Relaxed crystal structures

Ca2Ni6SiC (R-3m), relaxed in r2SCAN:
{"group": "R-3m", "cell": {"a": 5.304, "c": 16.744}, "sites": [["Ca", "6c", 0, 0, 0.2839], ["Ni", "18h", 0.1541, 0.8459, 0.1108], ["Si", "3a", 0, 0, 0], ["C", "3b", 0, 0, 0.5]]}

Ac2InTe (Cmcm), relaxed in r2SCAN:
{"group": "Cmcm", "cell": {"a": 4.915, "b": 25.982, "c": 4.686}, "sites": [["Ac", "4c", 0, 0.0645, 0.25], ["Ac", "4c", 0, 0.3226, 0.25], ["In", "4c", 0, 0.4616, 0.25], ["Te", "4c", 0, 0.193, 0.25]]}

Ac2InTe (Fm-3m), relaxed in r2SCAN:
{"group": "Fm-3m", "cell": {"a": 8.245}, "sites": [["Ac", "8c", 0.25, 0.25, 0.25], ["In", "4a", 0, 0, 0], ["Te", "4b", 0.5, 0.5, 0.5]]}

Ac2InTe (P4/mmm), no spin, relaxed in r2SCAN:
{"group": "P4/mmm", "cell": {"a": 4.797, "c": 6.796}, "sites": [["In", "1a", 0, 0, 0], ["Te", "1d", 0.5, 0.5, 0.5], ["Ac", "1c", 0.5, 0.5, 0], ["Ac", "1b", 0, 0, 0.5]]}

Cs2PdAs2 (Cmcm), relaxed in r2SCANh:
{"group": "Cmcm", "cell": {"a": 7.109, "b": 15.058, "c": 6.41}, "sites": [["Cs", "4c", 0, 0.2078, 0.25], ["Cs", "4c", 0, 0.5868, 0.25], ["Pd", "4a", 0, 0, 0], ["As", "8g", 0.168, 0.8996, 0.25]]}

ScAuIn (F-43m), relaxed in r2SCAN:
{"group": "F-43m", "cell": {"a": 6.498}, "sites": [["Sc", "4a", 0, 0, 0], ["Au", "4c", 0.25, 0.25, 0.25], ["In", "4b", 0.5, 0.5, 0.5]]}

Sc4SnTe4 (C2/m), relaxed in r2SCAN:
{"group": "C2/m", "cell": {"a": 13.911, "b": 4.144, "c": 10.233, "beta": 120.21}, "sites": [["Sc", "4i", 0.198, 0, 0.3005], ["Sc", "4i", 0.4042, 0, 0.0989], ["Sn", "2a", 0, 0, 0], ["Te", "4i", 0.1982, 0, 0.8001], ["Te", "4i", 0.3972, 0, 0.6003]]}
